Relaxed crystal structures

TaNi12Ge3 (P4/mmm), relaxed in r2SCAN:
{"group": "P4/mmm", "cell": {"a": 3.566, "c": 14.188}, "sites": [["Ta", "1a", 0, 0, 0], ["Ni", "1c", 0.5, 0.5, 0], ["Ni", "1d", 0.5, 0.5, 0.5], ["Ni", "2h", 0.5, 0.5, 0.2524], ["Ni", "4i", 0, 0.5, 0.1283], ["Ni", "4i", 0, 0.5, 0.3763], ["Ge", "1b", 0, 0, 0.5], ["Ge", "2g", 0, 0, 0.2558]]}

Ta3NbNi12 (P4/mmm), relaxed in r2SCAN:
{"group": "P4/mmm", "cell": {"a": 5.094, "c": 7.41}, "sites": [["Nb", "1a", 0, 0, 0], ["Ta", "1c", 0.5, 0.5, 0], ["Ta", "2e", 0, 0.5, 0.5], ["Ni", "2f", 0, 0.5, 0], ["Ni", "1b", 0, 0, 0.5], ["Ni", "1d", 0.5, 0.5, 0.5], ["Ni", "8r", 0.2503, 0.2503, 0.2503]]}

Ta4Ni48Ge12C (Cmmm), no spin, relaxed in r2SCAN:
{"group": "Cmmm", "cell": {"a": 14.494, "b": 7.162, "c": 14.123}, "sites": [["C", "2a", 0, 0, 0], ["Ta", "4g", 0.1381, 0, 0], ["Ta", "4g", 0.3739, 0, 0], ["Ge", "4h", 0.1248, 0, 0.5], ["Ge", "4h", 0.3747, 0, 0.5], ["Ge", "8o", 0.1251, 0, 0.257], ["Ge", "8o", 0.3762, 0, 0.2577], ["Ni", "4i", 0, 0.2605, 0], ["Ni", "4e", 0.25, 0.25, 0], ["Ni", "4j", 0, 0.2482, 0.5], ["Ni", "4f", 0.25, 0.25, 0.5], ["Ni", "8n", 0, 0.2525, 0.2535], ["Ni", "8m", 0.25, 0.25, 0.2548], ["Ni", "4k", 0, 0, 0.1346], ["Ni", "4l", 0, 0.5, 0.1279], ["Ni", "8o", 0.2514, 0, 0.1321], ["Ni", "16r", 0.1268, 0.2522, 0.1307], ["Ni", "4k", 0, 0, 0.376], ["Ni", "4l", 0, 0.5, 0.3782], ["Ni", "8o", 0.2502, 0, 0.3771], ["Ni", "16r", 0.1249, 0.2496, 0.3771]]}

TaNi12Si3 (Im-3m), relaxed in r2SCAN:
{"group": "Im-3m", "cell": {"a": 7.022}, "sites": [["Ta", "2a", 0, 0, 0], ["Si", "6b", 0, 0.5, 0.5], ["Ni", "24h", 0, 0.2532, 0.2532]]}

Ni48Si16C (Fm-3m), no spin, relaxed in r2SCAN:
{"group": "Fm-3m", "cell": {"a": 13.924}, "sites": [["C", "4a", 0, 0, 0], ["Ni", "24e", 0.1296, 0, 0], ["Ni", "24e", 0.375, 0, 0], ["Ni", "48g", 0.1251, 0.25, 0.25], ["Ni", "96j", 0, 0.1254, 0.2502], ["Si", "32f", 0.1288, 0.1288, 0.1288], ["Si", "32f", 0.3755, 0.3755, 0.3755]]}

Ti3Ni12Sb (Im-3m), relaxed in r2SCAN:
{"group": "Im-3m", "cell": {"a": 7.205}, "sites": [["Sb", "2a", 0, 0, 0], ["Ti", "6b", 0, 0.5, 0.5], ["Ni", "24h", 0, 0.2542, 0.2542]]}

Ti16Ni48C (P3m1), no spin, relaxed in r2SCAN:
{"group": "P3m1", "cell": {"a": 10.128, "c": 8.303}, "sites": [["C", "1b", "1/3", "2/3", 0.1166], ["Ti", "1a", 0, 0, -0.0009], ["Ti", "3d", 0.5041, 0.4959, -0.0046], ["Ti", "1a", 0, 0, 0.5007], ["Ti", "3d", 0.5016, 0.4984, 0.5036], ["Ti", "1c", "2/3", "1/3", 0.2517], ["Ti", "3d", 0.1629, 0.8371, 0.2523], ["Ti", "1b", "1/3", "2/3", 0.7396], ["Ti", "3d", 0.8336, 0.1664, 0.7499], ["Ni", "3d", 0.2462, 0.7538, 0.9934], ["Ni", "3d", 0.75, 0.25, 0.0001], ["Ni", "6e", 0.2501, 0.0007, 0.0002], ["Ni", "3d", 0.2497, 0.7503, 0.4983], ["Ni", "3d", 0.7501, 0.2499, 0.501], ["Ni", "6e", 0.2501, 0.0002, 0.5001], ["Ni", "3d", 0.4188, 0.5812, 0.2493], ["Ni", "3d", 0.9138, 0.0862, 0.25], ["Ni", "6e", 0.4145, 0.086, 0.2501], ["Ni", "3d", 0.086, 0.914, 0.7504], ["Ni", "3d", 0.5864, 0.4136, 0.7499], ["Ni", "6e", 0.0853, 0.4138, 0.7485]]}

W3Ni12Ge (P4/mmm), relaxed in r2SCAN:
{"group": "P4/mmm", "cell": {"a": 5.016, "c": 7.288}, "sites": [["Ge", "1a", 0, 0, 0], ["W", "1c", 0.5, 0.5, 0], ["W", "2e", 0, 0.5, 0.5], ["Ni", "2f", 0, 0.5, 0], ["Ni", "1b", 0, 0, 0.5], ["Ni", "1d", 0.5, 0.5, 0.5], ["Ni", "8r", 0.2495, 0.2495, 0.2513]]}

Zr3Ni12In (P-4m2), relaxed in r2SCAN:
{"group": "P-4m2", "cell": {"a": 9.525, "c": 6.801}, "sites": [["Zr", "1a", 0, 0, 0], ["In", "1b", 0.5, 0.5, 0], ["In", "2g", 0, 0.5, 0.0015], ["Ni", "4i", 0.2505, 0.2505, 0.5], ["Zr", "4j", 0.2547, 0, 0.2792], ["Zr", "4k", 0.2509, 0.5, 0.275], ["Ni", "4j", 0.1248, 0, 0.6278], ["Ni", "4j", 0.3732, 0, 0.6285], ["Ni", "4k", 0.1272, 0.5, 0.6236], ["Ni", "4k", 0.3736, 0.5, 0.6259], ["Ni", "8l", 0.2471, 0.1251, 0.8739], ["Ni", "8l", 0.2494, 0.3742, 0.8725]]}

TaNi12Ge3 (P4/mmm), relaxed in r2SCAN:
{"group": "P4/mmm", "cell": {"a": 3.594, "c": 13.979}, "sites": [["Ta", "1a", 0, 0, 0], ["Ni", "1c", 0.5, 0.5, 0], ["Ge", "1d", 0.5, 0.5, 0.5], ["Ni", "2h", 0.5, 0.5, 0.2525], ["Ni", "4i", 0, 0.5, 0.1294], ["Ni", "4i", 0, 0.5, 0.3773], ["Ni", "1b", 0, 0, 0.5], ["Ge", "2g", 0, 0, 0.259]]}

Ta4Ni48Ge12C (P4mm), no spin, relaxed in r2SCAN:
{"group": "P4mm", "cell": {"a": 7.168, "c": 14.227}, "sites": [["C", "1a", 0, 0, 0.124], ["Ta", "4d", 0.2545, 0.2545, -0.0035], ["Ge", "4d", 0.2547, 0.2547, 0.2601], ["Ge", "4d", 0.2495, 0.2495, 0.5008], ["Ge", "4d", 0.2497, 0.2497, 0.742], ["Ni", "1a", 0, 0, 0.9933], ["Ni", "1b", 0.5, 0.5, -0.0003], ["Ni", "2c", 0.5, 0, -0.0016], ["Ni", "1a", 0, 0, 0.2549], ["Ni", "1b", 0.5, 0.5, 0.2529], ["Ni", "2c", 0.5, 0, 0.2537], ["Ni", "1a", 0, 0, 0.5007], ["Ni", "1b", 0.5, 0.5, 0.5014], ["Ni", "2c", 0.5, 0, 0.501], ["Ni", "1a", 0, 0, 0.7477], ["Ni", "1b", 0.5, 0.5, 0.7469], ["Ni", "2c", 0.5, 0, 0.7472], ["Ni", "4e", 0.259, 0, 0.1292], ["Ni", "4f", 0.2515, 0.5, 0.127], ["Ni", "4e", 0.2503, 0, 0.3775], ["Ni", "4f", 0.2503, 0.5, 0.379], ["Ni", "4e", 0.2499, 0, 0.6238], ["Ni", "4f", 0.2499, 0.5, 0.6236], ["Ni", "4e", 0.2506, 0, 0.8706], ["Ni", "4f", 0.2498, 0.5, 0.87]]}

TaNi12Si3 (Im-3m), relaxed in PBEsol:
{"group": "Im-3m", "cell": {"a": 7.012}, "sites": [["Ta", "2a", 0, 0, 0], ["Si", "6b", 0, 0.5, 0.5], ["Ni", "24h", 0, 0.253, 0.253]]}

TaNi12Ge3 (P4/mmm), relaxed in PBEsol:
{"group": "P4/mmm", "cell": {"a": 7.1, "c": 3.553}, "sites": [["Ta", "1a", 0, 0, 0], ["Ge", "1c", 0.5, 0.5, 0], ["Ge", "2f", 0, 0.5, 0], ["Ni", "4j", 0.2524, 0.2524, 0], ["Ni", "4m", 0.2544, 0, 0.5], ["Ni", "4o", 0.2523, 0.5, 0.5]]}

VNi12Si3 (Im-3m), relaxed in PBEsol:
{"group": "Im-3m", "cell": {"a": 6.944}, "sites": [["V", "2a", 0, 0, 0], ["Si", "6b", 0, 0.5, 0.5], ["Ni", "24h", 0, 0.2497, 0.2497]]}

Ni12Si3As (Im-3m), relaxed in r2SCAN:
{"group": "Im-3m", "cell": {"a": 6.971}, "sites": [["As", "2a", 0, 0, 0], ["Si", "6b", 0, 0.5, 0.5], ["Ni", "24h", 0, 0.2525, 0.2525]]}

Ni48Si12CAs4 (R-3m), no spin, relaxed in r2SCAN:
{"group": "R-3m", "cell": {"a": 9.908, "c": 24.269}, "sites": [["C", "3a", 0, 0, 0], ["As", "6c", 0, 0, 0.1293], ["As", "6c", 0, 0, 0.3754], ["Si", "18h", 0.8287, 0.1713, 0.0428], ["Si", "18h", 0.4996, 0.5004, 0.1251], ["Ni", "18h", 0.0872, 0.9128, 0.0421], ["Ni", "18h", 0.2491, 0.7509, 0.1259], ["Ni", "18h", 0.9157, 0.0843, 0.2094], ["Ni", "18h", 0.0841, 0.9159, 0.2908], ["Ni", "36i", 0.2531, 0.2528, 0.1251], ["Ni", "36i", 0.0806, 0.415, 0.0416]]}

Ni12Si3Sb (Im-3m), relaxed in PBEsol:
{"group": "Im-3m", "cell": {"a": 7.037}, "sites": [["Sb", "2a", 0, 0, 0], ["Si", "6b", 0, 0.5, 0.5], ["Ni", "24h", 0, 0.2557, 0.2557]]}

WNi12Ge3 (Im-3m), relaxed in PBEsol:
{"group": "Im-3m", "cell": {"a": 7.086}, "sites": [["W", "2a", 0, 0, 0], ["Ge", "6b", 0, 0.5, 0.5], ["Ni", "24h", 0, 0.2491, 0.2491]]}

Ni12GeSb3 (P4/mmm), relaxed in r2SCAN:
{"group": "P4/mmm", "cell": {"a": 5.238, "c": 7.107}, "sites": [["Ge", "1a", 0, 0, 0], ["Sb", "1c", 0.5, 0.5, 0], ["Sb", "2e", 0, 0.5, 0.5], ["Ni", "2f", 0, 0.5, 0], ["Ni", "1b", 0, 0, 0.5], ["Ni", "1d", 0.5, 0.5, 0.5], ["Ni", "8r", 0.2443, 0.2443, 0.2431]]}
